Relaxed point defects in TiZrN4Zn2 (Pc)

Each is one defect in a periodic cell, named by the atoms that it adds and removes. Nearby atoms may have rearranged, and its site needn't be the most stable one. Unless it was free, the lattice is the bulk crystal's, which may come from another functional.

Ti in place of one N atom (N31Ti9Zn16Zr8, charge +3, atomic moments summing to 1.6 μB), loosely relaxed in r2SCAN:
64
Lattice="-5.223 6.3957 -5.477 -5.223 -6.3957 -5.477 -5.2592 6.3957 5.486" pbc="T T T"
N -9.419 -0.711 -9.108
N -9.428 2.322 -8.963
Ti -10.336 0.794 -8.191
N -11.762 2.391 -7.21
N -9.424 0.735 -6.375
Zn -7.486 -2.336 -6.275
Zn -7.489 0.748 -6.302
N -9.336 4.125 -6.331
Zn -12.812 4.081 -6.245
Zn -7.426 3.657 -6.124
Zr -10.404 2.409 -5.43
Ti -10.523 5.638 -5.307
Ti -5.15 5.606 -5.335
N -6.514 -2.386 -4.496
N -11.721 4.054 -4.48
N -11.724 7.139 -4.471
N -6.453 0.784 -4.442
N -6.471 4.002 -4.436
N -6.451 7.192 -4.409
Zn -7.595 -0.754 -3.585
N -9.534 -0.705 -3.602
Zn -7.517 5.613 -3.574
N -9.456 5.695 -3.616
N -4.145 -0.749 -3.517
N -9.428 2.335 -3.517
N -4.195 2.283 -3.485
Zn -7.514 2.397 -3.549
Zn -12.751 5.628 -3.527
N -9.461 8.717 -3.482
Ti -10.38 0.863 -2.752
Zr -5.413 -2.414 -2.698
Ti -5.337 0.872 -2.747
Zr -5.137 4.038 -2.652
Ti -10.375 7.173 -2.651
Zr -10.403 4.053 -2.65
Ti -3.253 -0.775 -1.785
N -6.509 2.336 -1.757
N -6.548 -0.783 -1.74
N -11.716 2.434 -1.747
N -11.684 5.619 -1.675
N -6.443 5.595 -1.71
N -11.714 8.69 -1.739
N -9.557 0.664 -0.918
Zn -7.604 0.717 -0.866
N -4.152 0.708 -0.884
Zn -7.486 3.994 -0.872
N -9.426 7.081 -0.864
Zn -7.49 7.164 -0.92
N -4.182 4.072 -0.755
N -9.516 10.515 -0.777
N -9.406 4.106 -0.739
Zn -2.23 1.163 -0.613
Ti -10.385 5.609 0.021
Ti -5.062 5.638 -0.005
Zr -5.2 2.328 0.07
Zr -10.309 2.361 0.074
Zr -10.312 8.752 0.077
N -6.525 3.938 0.965
N -6.47 7.237 0.973
Zn -7.49 5.609 1.391
Zn -2.328 2.332 1.947
Zn -7.545 2.349 1.952
Zn -7.529 8.757 1.953
Zr -5.227 3.983 2.77

Ti in place of one N atom (N31Ti9Zn16Zr8, charge +5), loosely relaxed in r2SCAN:
64
Lattice="-5.223 6.3957 -5.477 -5.223 -6.3957 -5.477 -5.2592 6.3957 5.486" pbc="T T T"
N -9.41 -0.709 -9.115
N -9.426 2.323 -8.955
Ti -10.327 0.806 -8.175
N -11.75 2.382 -7.215
N -9.419 0.733 -6.377
N -9.323 4.167 -6.353
Zn -7.485 -2.341 -6.282
Zn -7.485 0.757 -6.3
Zn -12.814 4.087 -6.261
Zn -7.43 3.63 -6.119
Zr -10.42 2.367 -5.433
Ti -5.135 5.608 -5.318
Ti -10.619 5.642 -5.221
N -6.507 -2.377 -4.509
N -6.456 4.008 -4.458
N -11.688 4.072 -4.501
N -11.717 7.135 -4.488
N -6.441 0.775 -4.44
N -6.449 7.181 -4.442
Zn -7.606 -0.758 -3.586
N -9.538 -0.705 -3.611
Zn -7.508 2.42 -3.561
Zn -7.518 5.61 -3.594
N -9.468 5.69 -3.625
N -9.416 2.323 -3.529
N -4.203 2.27 -3.474
Zn -12.757 5.637 -3.489
N -4.112 -0.751 -3.445
Ti -5.387 0.894 -2.767
Zr -5.434 -2.412 -2.714
Ti -10.359 0.864 -2.749
Zr -5.131 4.042 -2.654
Zr -10.372 4.028 -2.645
Ti -10.342 7.186 -2.63
N -6.498 2.324 -1.763
N -11.71 2.417 -1.763
N -6.555 -0.782 -1.749
Ti -3.306 -0.762 -1.745
N -11.678 5.615 -1.671
N -6.442 5.587 -1.722
N -11.699 8.698 -1.741
N -9.56 0.66 -0.923
Zn -7.618 0.711 -0.891
N -4.146 0.672 -0.885
Zn -7.49 4.008 -0.882
N -9.427 7.066 -0.867
Zn -7.49 7.147 -0.929
N -4.177 4.06 -0.755
N -9.508 10.515 -0.77
N -9.408 4.12 -0.732
Zn -2.266 1.253 -0.58
Ti -10.443 5.594 -0.028
Ti -5.059 5.624 0.002
Zr -10.29 2.351 0.081
Zr -5.224 2.372 0.076
Zr -10.288 8.758 0.083
N -6.513 3.941 0.963
N -6.465 7.233 0.972
Zn -7.5 5.605 1.38
N -4.232 2.329 1.984
Zn -2.322 2.316 1.95
Zn -7.545 2.364 1.97
Zn -7.539 8.717 1.958
Zr -5.197 3.987 2.784

Ti in place of one N atom (N31Ti9Zn16Zr8, charge +7), loosely relaxed in r2SCAN:
64
Lattice="-5.223 6.3957 -5.477 -5.223 -6.3957 -5.477 -5.2592 6.3957 5.486" pbc="T T T"
N -9.257 -0.375 -8.843
Ti -10.785 0.663 -8.078
Ti -7.895 0.534 -7.515
N -11.696 2.346 -7.335
N -9.417 0.786 -6.385
Zn -12.835 3.94 -6.393
Zn -7.542 3.995 -6.351
Zn -7.521 -2.303 -6.272
N -9.444 4.099 -6.281
Zr -5.328 2.339 -5.462
Zr -10.565 2.432 -5.478
Ti -10.321 5.648 -5.503
Zn -8.328 0.905 -4.772
N -11.796 3.962 -4.561
N -6.452 -2.413 -4.507
N -6.479 4.09 -4.528
N -11.794 7.228 -4.529
N -6.436 7.196 -4.463
N -6.448 0.774 -4.388
Zn -12.868 5.52 -4.211
N -9.418 -0.675 -3.705
N -4.222 -0.689 -3.683
Zn -7.584 5.627 -3.738
N -9.502 5.709 -3.687
N -9.407 2.32 -3.597
N -4.223 2.346 -3.616
Zn -7.499 -0.991 -3.502
Zn -7.54 2.801 -3.356
Ti -5.156 0.862 -2.806
Ti -10.388 0.83 -2.745
Zr -10.457 4.099 -2.735
Zr -5.025 4.08 -2.75
Ti -10.308 7.215 -2.747
Zr -5.238 -2.196 -2.633
N -11.981 8.653 -1.911
N -11.748 2.369 -1.765
N -6.445 2.468 -1.766
N -11.802 5.625 -1.758
N -6.529 5.652 -1.788
N -6.495 -0.835 -1.743
N -9.488 0.734 -0.954
N -4.233 0.71 -0.956
Zn -7.537 0.851 -0.972
Zn -2.325 0.761 -0.907
Zn -7.559 4.051 -0.868
N -9.546 7.135 -0.934
N -9.482 4.074 -0.81
N -4.214 4.147 -0.788
Zn -7.644 7.155 -0.758
N -9.514 10.504 -0.775
Zr -10.555 2.377 -0.107
Ti -10.532 12.05 -0.144
Zr -5.097 2.364 -0.044
Ti -10.381 5.617 0.042
Ti -5.29 5.526 0.069
N -6.495 4.137 0.923
N -6.504 7.191 0.995
Zn -7.33 2.531 1.673
Zn -2.31 2.383 1.849
N -4.226 2.344 1.945
Zn -7.557 5.692 1.92
Zn -7.567 8.749 1.909
Zr -5.112 4.066 2.762
N -6.481 5.611 3.752

Ti in place of one N atom (N31Ti9Zn16Zr8, charge -1), loosely relaxed in r2SCAN:
64
Lattice="-5.223 6.3957 -5.477 -5.223 -6.3957 -5.477 -5.2592 6.3957 5.486" pbc="T T T"
N -9.439 -0.721 -9.098
N -9.42 2.313 -8.965
Ti -10.367 0.804 -8.195
N -11.779 2.392 -7.221
N -9.427 0.738 -6.384
Zn -7.492 0.728 -6.355
Zn -7.493 -2.311 -6.329
Zn -12.828 4.043 -6.263
N -9.29 4.064 -6.295
Zn -7.393 3.675 -6.103
Ti -10.489 5.633 -5.461
Zr -10.415 2.472 -5.443
Ti -5.142 -0.801 -5.254
Ti -5.146 5.604 -5.33
N -6.512 -2.37 -4.532
N -6.485 0.76 -4.503
N -11.762 4.013 -4.5
N -11.778 7.168 -4.51
N -6.481 3.994 -4.401
N -6.46 7.197 -4.372
Zn -7.595 -0.757 -3.631
N -4.083 -0.766 -3.609
N -9.533 -0.709 -3.595
Zn -12.757 5.625 -3.623
N -9.44 5.706 -3.602
N -9.423 2.346 -3.511
Zn -7.494 2.327 -3.533
N -4.17 2.318 -3.49
Zn -7.517 5.603 -3.542
N -9.452 8.713 -3.481
Ti -10.383 0.876 -2.778
Zr -5.314 -2.344 -2.642
Ti -5.244 0.711 -2.626
Zr -5.151 3.983 -2.635
Zr -10.415 4.103 -2.645
Ti -10.374 7.126 -2.616
Ti -3.255 -0.774 -1.771
N -11.736 5.631 -1.8
N -6.617 -0.767 -1.749
N -11.726 2.442 -1.748
N -6.538 2.378 -1.742
N -6.454 5.612 -1.681
N -11.733 8.707 -1.747
N -9.581 0.676 -0.91
Zn -7.625 0.779 -0.863
N -9.436 7.108 -0.881
Zn -7.508 7.188 -0.901
N -4.082 0.76 -0.84
Zn -7.499 4.006 -0.832
N -9.415 4.074 -0.762
N -4.187 4.092 -0.75
N -9.537 10.504 -0.765
Zn -2.178 1.13 -0.61
Ti -5.077 5.661 -0.034
Zr -5.22 2.265 0.063
Zr -10.326 2.412 0.081
Zr -10.333 8.694 0.122
N -6.532 3.939 0.987
N -6.46 7.236 0.97
Zn -7.422 5.619 1.47
Zn -7.541 2.341 1.936
Zn -2.311 2.395 1.942
Zn -7.521 8.77 1.935
Zr -5.219 3.95 2.762

Ti in place of one N atom (N31Ti9Zn16Zr8, charge -3), loosely relaxed in r2SCAN:
64
Lattice="-5.223 6.3957 -5.477 -5.223 -6.3957 -5.477 -5.2592 6.3957 5.486" pbc="T T T"
N -9.441 -0.717 -9.09
Ti -10.369 0.747 -8.221
N -11.811 2.441 -7.225
N -9.421 0.74 -6.387
Zn -7.488 0.733 -6.359
Zn -7.498 -2.302 -6.326
N -9.266 4.045 -6.31
Zn -12.826 4.046 -6.247
Zn -7.324 3.772 -6.082
Ti -10.454 5.637 -5.457
Zr -10.405 2.456 -5.443
Ti -5.209 5.582 -5.383
Ti -5.125 -0.8 -5.257
N -6.519 -2.378 -4.523
N -6.487 0.748 -4.504
N -11.758 4.023 -4.494
N -11.772 7.172 -4.473
N -6.477 7.203 -4.37
N -6.506 3.903 -4.318
Zn -7.589 -0.762 -3.623
N -4.058 -0.781 -3.615
N -9.528 -0.713 -3.6
Zn -12.76 5.609 -3.605
Zn -7.519 5.586 -3.583
N -9.436 5.706 -3.599
N -4.204 -4.079 -3.499
Zn -7.517 2.285 -3.488
N -4.143 2.329 -3.516
N -9.442 2.376 -3.527
N -9.471 8.717 -3.457
Ti -10.382 0.848 -2.741
Zr -5.146 3.984 -2.668
Zr -10.42 4.087 -2.652
Ti -10.392 7.149 -2.663
Zr -5.323 -2.343 -2.632
Ti -5.218 0.713 -2.62
Ti -3.232 -0.797 -1.78
N -11.747 5.622 -1.787
N -6.615 -0.754 -1.742
N -6.546 2.35 -1.705
N -11.726 2.477 -1.744
N -6.453 5.621 -1.709
N -11.749 8.693 -1.745
N -9.581 0.681 -0.914
N -9.451 7.097 -0.882
Zn -7.524 7.204 -0.942
Zn -7.623 0.769 -0.826
N -4.075 0.765 -0.842
Zn -7.489 4.035 -0.825
N -9.406 4.069 -0.763
N -9.538 10.495 -0.769
Zn -2.157 1.104 -0.655
N -4.189 4.089 -0.737
Zr -5.213 2.289 0.045
Ti -5.074 5.674 -0.033
Zr -10.335 2.423 0.089
Zr -10.351 8.678 0.125
N -6.449 7.256 0.853
N -6.548 3.946 0.976
Zn -7.338 5.685 1.557
Zn -7.554 2.357 1.937
Zn -2.329 2.394 1.943
Zn -7.495 8.728 1.933
Zr -5.297 3.98 2.786

Ti in place of one N atom (N31Ti9Zn16Zr8, charge +2, atomic moments summing to 0.8 μB), loosely relaxed in r2SCAN:
64
Lattice="-5.223 6.3957 -5.477 -5.223 -6.3957 -5.477 -5.2592 6.3957 5.486" pbc="T T T"
N -9.428 -0.718 -9.108
Ti -10.349 0.775 -8.195
N -11.773 2.404 -7.21
N -9.421 0.735 -6.381
Zn -7.484 -2.326 -6.277
Zn -7.488 0.745 -6.31
N -9.329 4.108 -6.343
Zn -12.813 4.082 -6.239
Zn -7.422 3.668 -6.109
Zr -10.408 2.413 -5.421
Ti -10.498 5.637 -5.356
Ti -5.157 5.599 -5.344
N -6.512 -2.386 -4.493
N -6.456 0.785 -4.452
N -11.735 4.046 -4.475
N -11.737 7.144 -4.462
N -6.476 3.995 -4.42
N -6.462 7.196 -4.396
N -9.525 -0.708 -3.603
Zn -7.579 -0.746 -3.587
Zn -12.755 5.624 -3.55
Zn -7.521 5.607 -3.569
N -9.457 5.694 -3.618
N -4.209 -4.08 -3.494
N -4.135 -0.759 -3.527
N -9.433 2.338 -3.519
N -4.184 2.291 -3.497
Zn -7.514 2.381 -3.543
N -9.468 8.715 -3.484
Ti -10.385 0.853 -2.754
Zr -5.393 -2.428 -2.697
Ti -5.29 0.851 -2.732
Zr -5.141 4.024 -2.65
Zr -10.414 4.062 -2.652
Ti -10.384 7.165 -2.67
Ti -3.237 -0.772 -1.775
N -6.52 2.343 -1.757
N -6.534 -0.778 -1.724
N -11.726 2.424 -1.747
N -11.689 5.62 -1.687
N -6.439 5.604 -1.715
N -11.726 8.702 -1.741
N -9.56 0.661 -0.919
Zn -7.602 0.729 -0.861
N -4.154 0.73 -0.886
Zn -7.492 4.007 -0.864
N -9.43 7.084 -0.864
Zn -7.494 7.167 -0.912
N -4.179 4.074 -0.755
N -9.521 10.512 -0.778
N -9.413 4.093 -0.748
Zn -2.239 1.169 -0.594
Ti -5.061 5.644 -0.014
Zr -5.219 2.327 0.065
Zr -10.315 2.366 0.07
Ti -10.358 5.616 0.054
Zr -10.328 8.738 0.079
N -6.464 7.24 0.943
N -6.529 3.938 0.956
Zn -7.434 5.618 1.473
Zn -7.551 2.346 1.948
Zn -7.522 8.765 1.939
Zn -2.335 2.346 1.956
Zr -5.241 3.985 2.769

Ti in place of one N atom (N31Ti9Zn16Zr8, charge +4, atomic moments summing to 0.8 μB), loosely relaxed in r2SCAN:
64
Lattice="-5.223 6.3957 -5.477 -5.223 -6.3957 -5.477 -5.2592 6.3957 5.486" pbc="T T T"
N -9.415 -0.709 -9.107
N -9.433 2.322 -8.963
Ti -10.334 0.793 -8.179
N -11.76 2.389 -7.214
N -9.419 0.731 -6.379
N -9.322 4.126 -6.357
Zn -7.486 -2.333 -6.277
Zn -7.487 0.756 -6.31
Zn -12.813 4.07 -6.238
Zn -7.452 3.609 -6.085
Zr -10.417 2.394 -5.436
Ti -10.565 5.636 -5.331
Ti -5.136 5.607 -5.321
N -6.514 -2.38 -4.5
N -11.727 4.049 -4.474
N -11.728 7.144 -4.454
N -6.439 0.772 -4.437
N -6.465 4.006 -4.441
N -6.452 7.184 -4.432
Zn -7.596 -0.759 -3.577
N -9.531 -0.705 -3.603
Zn -7.518 5.614 -3.585
N -9.459 5.695 -3.632
N -9.42 2.329 -3.529
N -4.201 2.279 -3.487
Zn -7.512 2.406 -3.546
Zn -12.751 5.624 -3.522
N -4.118 -0.749 -3.445
Ti -10.366 0.862 -2.754
Ti -5.364 0.897 -2.769
Zr -5.419 -2.424 -2.719
Zr -10.39 4.042 -2.672
Zr -5.131 4.041 -2.652
Ti -10.36 7.162 -2.683
N -6.5 2.322 -1.761
N -11.71 2.416 -1.753
N -6.542 -0.787 -1.717
Ti -3.292 -0.766 -1.748
N -11.675 5.618 -1.669
N -6.442 5.594 -1.717
N -11.714 8.716 -1.733
N -9.556 0.661 -0.921
Zn -7.609 0.714 -0.858
N -4.131 0.714 -0.901
Zn -7.488 4.013 -0.868
N -9.43 7.07 -0.872
Zn -7.491 7.154 -0.915
N -4.178 4.071 -0.757
N -9.512 10.514 -0.777
N -9.409 4.114 -0.746
Zn -2.27 1.253 -0.574
Ti -10.415 5.606 -0.038
Ti -5.061 5.631 -0.002
Zr -5.218 2.342 0.072
Zr -10.295 2.357 0.07
Zr -10.297 8.754 0.068
N -6.518 3.944 0.963
N -6.465 7.236 0.971
Zn -7.472 5.611 1.427
N -4.236 2.324 1.982
Zn -2.326 2.324 1.953
Zn -7.55 2.354 1.966
Zn -7.534 8.751 1.957
Zr -5.211 3.983 2.777

Ti in place of one N atom (N31Ti9Zn16Zr8, charge +6, atomic moments summing to 0.5 μB), loosely relaxed in r2SCAN:
64
Lattice="-5.223 6.3957 -5.477 -5.223 -6.3957 -5.477 -5.2592 6.3957 5.486" pbc="T T T"
N -9.404 -0.711 -9.102
N -9.431 2.318 -8.955
Ti -10.328 0.821 -8.147
N -11.735 2.371 -7.229
N -9.416 0.743 -6.374
Zn -7.489 -2.315 -6.276
Zn -7.482 0.753 -6.304
Zn -12.819 4.095 -6.267
N -9.313 4.183 -6.349
Zn -7.516 3.492 -6.049
Zr -10.465 2.372 -5.436
Ti -5.107 5.61 -5.274
Ti -10.626 5.642 -5.237
N -6.496 -2.368 -4.512
N -6.457 4.031 -4.489
N -11.689 4.069 -4.505
N -11.72 7.133 -4.49
N -6.461 7.163 -4.485
N -6.431 0.773 -4.444
Zn -7.595 -0.76 -3.582
N -9.529 -0.707 -3.613
Zn -7.519 5.615 -3.601
N -9.47 5.694 -3.627
N -9.399 2.331 -3.545
N -4.204 2.273 -3.471
Zn -7.49 2.407 -3.547
Zn -12.752 5.634 -3.499
N -4.084 -0.742 -3.396
Ti -10.318 0.883 -2.771
Ti -5.367 0.883 -2.768
Zr -5.406 -2.402 -2.72
Zr -10.365 4.031 -2.649
Zr -5.137 4.036 -2.636
Ti -10.332 7.165 -2.632
N -6.498 2.328 -1.765
N -11.708 2.403 -1.769
N -6.543 -0.788 -1.745
Ti -3.246 -0.754 -1.713
N -11.673 5.62 -1.677
N -6.442 5.586 -1.719
N -11.702 8.724 -1.746
Zn -7.496 7.14 -0.954
N -9.563 0.649 -0.933
Zn -7.621 0.698 -0.9
N -4.148 0.665 -0.884
Zn -7.5 4.007 -0.893
N -9.428 7.065 -0.871
N -9.51 10.521 -0.776
N -9.414 4.122 -0.73
N -4.179 4.051 -0.746
Zn -2.35 1.38 -0.537
Ti -10.467 5.592 -0.04
Ti -5.049 5.622 0.01
Zr -10.291 2.336 0.075
Zr -5.265 2.365 0.071
Zr -10.277 8.764 0.083
N -6.522 3.95 0.981
N -6.467 7.228 0.997
Zn -7.558 5.606 1.288
N -4.219 2.326 1.974
Zn -2.306 2.323 1.956
Zn -7.551 2.363 1.973
Zn -7.544 8.723 1.97
Zr -5.159 3.956 2.772

Ti in place of one N atom (N31Ti9Zn16Zr8, charge -2, atomic moments summing to 0.8 μB), loosely relaxed in r2SCAN:
64
Lattice="-5.223 6.3957 -5.477 -5.223 -6.3957 -5.477 -5.2592 6.3957 5.486" pbc="T T T"
N -9.442 -0.72 -9.099
Ti -10.369 0.765 -8.201
N -11.8 2.424 -7.217
N -9.417 0.737 -6.379
Zn -7.485 0.734 -6.363
Zn -7.495 -2.307 -6.338
Zn -12.826 4.044 -6.258
N -9.285 4.061 -6.309
Zn -7.378 3.717 -6.082
Ti -10.472 5.636 -5.458
Zr -10.413 2.459 -5.448
Ti -5.173 5.596 -5.362
Ti -5.131 -0.8 -5.256
N -6.517 -2.376 -4.541
N -6.485 0.758 -4.508
N -11.757 4.024 -4.496
N -11.767 7.162 -4.489
N -6.496 3.953 -4.361
N -6.468 7.2 -4.362
Zn -7.587 -0.761 -3.633
N -4.067 -0.769 -3.613
N -9.525 -0.717 -3.598
Zn -12.765 5.618 -3.616
Zn -7.521 5.597 -3.553
N -9.443 5.707 -3.591
N -4.195 -4.081 -3.494
Zn -7.511 2.312 -3.517
N -4.154 2.328 -3.502
N -9.44 2.351 -3.513
N -9.458 8.724 -3.466
Zr -5.321 -2.352 -2.653
Ti -10.386 0.85 -2.745
Zr -5.153 3.989 -2.655
Zr -10.417 4.088 -2.651
Ti -5.243 0.714 -2.621
Ti -10.382 7.139 -2.633
Ti -3.245 -0.773 -1.778
N -11.727 2.449 -1.75
N -11.738 5.63 -1.801
N -6.616 -0.764 -1.75
N -6.538 2.356 -1.731
N -6.455 5.617 -1.69
N -11.746 8.717 -1.744
N -9.571 0.688 -0.912
N -4.075 0.765 -0.851
N -9.446 7.108 -0.874
Zn -7.517 7.201 -0.917
Zn -7.618 0.768 -0.842
Zn -7.495 4.014 -0.83
N -9.412 4.068 -0.76
N -4.189 4.089 -0.751
N -9.536 10.493 -0.775
Zn -2.167 1.121 -0.615
Ti -5.076 5.674 -0.027
Zr -5.215 2.281 0.058
Zr -10.33 2.416 0.099
Zr -10.346 8.694 0.131
N -6.45 7.241 0.91
N -6.536 3.933 0.974
Zn -7.373 5.639 1.512
Zn -7.546 2.346 1.934
Zn -2.315 2.397 1.947
Zn -7.506 8.749 1.926
Zr -5.258 3.967 2.776

Ti in place of one Zn atom (N32Ti9Zn15Zr8, charge +2), loosely relaxed in r2SCAN:
64
Lattice="-5.223 6.3957 -5.477 -5.223 -6.3957 -5.477 -5.2592 6.3957 5.486" pbc="T T T"
N -9.428 -0.717 -9.095
N -9.435 2.306 -8.972
Ti -10.369 0.818 -8.161
N -11.741 2.355 -7.223
N -9.453 0.731 -6.362
Zn -7.516 -2.368 -6.255
Zn -7.506 0.798 -6.328
Zn -12.763 4.044 -6.261
Zn -7.507 4.021 -6.287
N -9.44 4.076 -6.242
Ti -10.358 5.606 -5.483
Zr -5.192 -4.04 -5.414
Zr -10.434 2.394 -5.41
Zr -5.187 2.366 -5.413
Ti -5.104 5.612 -5.304
N -6.52 -2.395 -4.468
N -11.771 3.99 -4.471
N -6.492 4.054 -4.495
N -6.472 7.15 -4.484
N -6.471 0.797 -4.435
N -11.733 7.205 -4.443
Zn -7.511 -0.765 -3.593
N -9.447 -0.702 -3.624
N -4.188 -0.713 -3.62
Zn -12.74 5.634 -3.585
Zn -7.531 5.628 -3.597
N -9.473 5.688 -3.626
N -9.451 2.311 -3.511
N -4.213 2.304 -3.49
Zn -7.524 2.376 -3.534
Ti -5.154 0.781 -2.753
Zr -5.231 -2.367 -2.689
Ti -10.309 0.776 -2.671
Zr -10.436 4.02 -2.685
Ti -10.369 7.151 -2.723
Zr -5.221 4.018 -2.639
N -6.48 -0.788 -1.705
N -11.756 2.392 -1.726
N -6.545 2.409 -1.72
N -11.719 5.622 -1.693
N -6.473 5.607 -1.702
N -11.756 8.812 -1.719
N -9.493 0.692 -0.884
N -4.236 0.711 -0.883
Zn -2.289 0.794 -0.862
N -9.482 7.106 -0.887
Zn -7.547 7.152 -0.915
Zn -7.542 0.761 -0.848
Zn -7.546 4.039 -0.825
N -9.469 4.093 -0.759
N -4.224 4.074 -0.744
N -9.468 10.494 -0.747
Ti -10.418 5.62 -0.038
Ti -5.087 5.619 -0.002
Zr -5.207 2.309 0.055
N -6.567 7.121 1.034
N -6.615 4.115 1.051
Zn -2.299 2.35 1.921
Ti -7.492 5.642 1.86
N -4.226 2.309 1.964
Zn -7.545 2.353 1.993
Zn -7.55 8.796 1.982
Zr -5.121 4.01 2.823
N -6.629 5.627 3.568

Ti in place of one Zn atom (N32Ti9Zn15Zr8, charge +1, atomic moments summing to 0.8 μB), loosely relaxed in r2SCAN:
64
Lattice="-5.223 6.3957 -5.477 -5.223 -6.3957 -5.477 -5.2592 6.3957 5.486" pbc="T T T"
N -9.43 -0.721 -9.098
N -9.437 2.31 -8.972
Ti -10.373 0.823 -8.142
N -11.741 2.355 -7.231
N -9.453 0.728 -6.363
Zn -7.511 -2.358 -6.267
Zn -7.506 0.795 -6.344
Zn -12.764 4.042 -6.268
Zn -7.513 4.022 -6.294
N -9.443 4.073 -6.242
Ti -10.367 5.621 -5.463
Zr -5.185 -4.033 -5.414
Zr -10.433 2.394 -5.402
Zr -5.191 2.36 -5.406
Ti -5.117 5.608 -5.299
N -6.515 -2.385 -4.474
N -6.481 0.799 -4.46
N -11.766 3.991 -4.48
N -6.501 4.057 -4.497
N -11.737 7.196 -4.455
N -6.474 7.154 -4.487
Zn -7.511 -0.758 -3.606
N -9.45 -0.702 -3.62
N -4.14 -0.736 -3.62
Zn -12.747 5.628 -3.598
Zn -7.53 5.632 -3.587
N -9.47 5.687 -3.613
N -9.452 2.31 -3.507
N -4.217 2.31 -3.504
Zn -7.526 2.375 -3.546
Zr -5.22 -2.351 -2.679
Ti -10.312 0.775 -2.664
Ti -5.167 0.779 -2.716
Zr -10.444 4.031 -2.663
Ti -10.376 7.144 -2.703
Zr -5.208 4.012 -2.64
N -6.483 -0.786 -1.714
N -11.76 2.391 -1.736
N -6.545 2.405 -1.73
N -11.729 5.628 -1.72
N -6.476 5.605 -1.701
N -11.756 8.813 -1.734
N -9.492 0.694 -0.882
N -4.233 0.709 -0.867
Zn -7.544 0.766 -0.855
Zn -2.292 0.797 -0.864
N -9.481 7.108 -0.883
Zn -7.548 7.159 -0.909
Zn -7.547 4.026 -0.828
N -9.466 4.081 -0.761
N -4.217 4.074 -0.752
N -9.467 10.494 -0.745
Ti -10.409 5.622 0.011
Ti -5.107 5.619 0.006
Zr -5.205 2.312 0.061
N -6.598 4.092 1.039
N -6.567 7.13 1.025
Zn -2.295 2.356 1.912
Ti -7.48 5.631 1.866
N -4.221 2.312 1.965
Zn -7.547 2.353 1.978
Zn -7.556 8.793 1.962
Zr -5.12 4.007 2.832
N -6.621 5.626 3.591
